Relaxed structures: Fm-3m Al(100) on R-3m Ca2AsI(10-14)

10 cells of Al(100) on 2 of Ca2AsI(10-14), with [021] along [1-210]; the film is strained by +0.8% and −1.7% in the plane and +0.7% along its normal. The learned potential PET-MAD placed the film on the substrate, for up to three pairs of terminations. DFT then relaxed up to 6 Å on each side of the interface, with the rest of the substrate held and the rest of the film rigid, and the same atoms of each slab alone.

The strained slab of Fm-3m Al(100) alone (Al60), relaxed in r2SCAN+rVV10:
60
Lattice="8.7439 0 0 0 8.961 0 0 0 24" pbc="T T F"
Al 5.721 0.29 7.025
Al 8.344 1.186 7.025
Al 2.223 2.082 7.025
Al 4.847 2.978 7.025
Al 7.47 3.874 7.025
Al 1.349 4.77 7.025
Al 3.972 5.666 7.025
Al 6.595 6.562 7.025
Al 0.474 7.458 7.025
Al 3.098 8.354 7.025
Al 1.349 0.29 9.018
Al 3.972 1.186 9.018
Al 6.596 2.082 9.018
Al 0.475 2.978 9.018
Al 3.098 3.874 9.018
Al 5.721 4.77 9.018
Al 8.344 5.666 9.018
Al 2.224 6.562 9.018
Al 4.847 7.459 9.018
Al 7.47 8.355 9.018
Al 5.721 0.29 11.034
Al 8.345 1.186 11.034
Al 2.224 2.082 11.034
Al 4.847 2.978 11.034
Al 7.47 3.874 11.034
Al 1.349 4.771 11.034
Al 3.973 5.667 11.034
Al 6.596 6.563 11.034
Al 0.475 7.459 11.034
Al 3.098 8.355 11.034
Al 1.35 0.29 13.013
Al 3.973 1.186 13.013
Al 6.596 2.082 13.013
Al 0.475 2.978 13.013
Al 3.098 3.874 13.013
Al 5.721 4.771 13.013
Al 8.345 5.667 13.013
Al 2.224 6.563 13.013
Al 4.847 7.459 13.013
Al 7.47 8.355 13.013
Al 5.718 0.289 15.035
Al 8.341 1.185 15.035
Al 2.22 2.081 15.035
Al 4.844 2.978 15.035
Al 7.467 3.874 15.035
Al 1.346 4.77 15.035
Al 3.969 5.666 15.035
Al 6.592 6.562 15.035
Al 0.472 7.458 15.035
Al 3.095 8.354 15.035
Al 1.347 0.288 17.072
Al 3.97 1.184 17.072
Al 6.593 2.081 17.072
Al 0.472 2.977 17.072
Al 3.095 3.873 17.072
Al 5.719 4.769 17.072
Al 8.342 5.665 17.072
Al 2.221 6.561 17.072
Al 4.844 7.457 17.072
Al 7.467 8.353 17.072
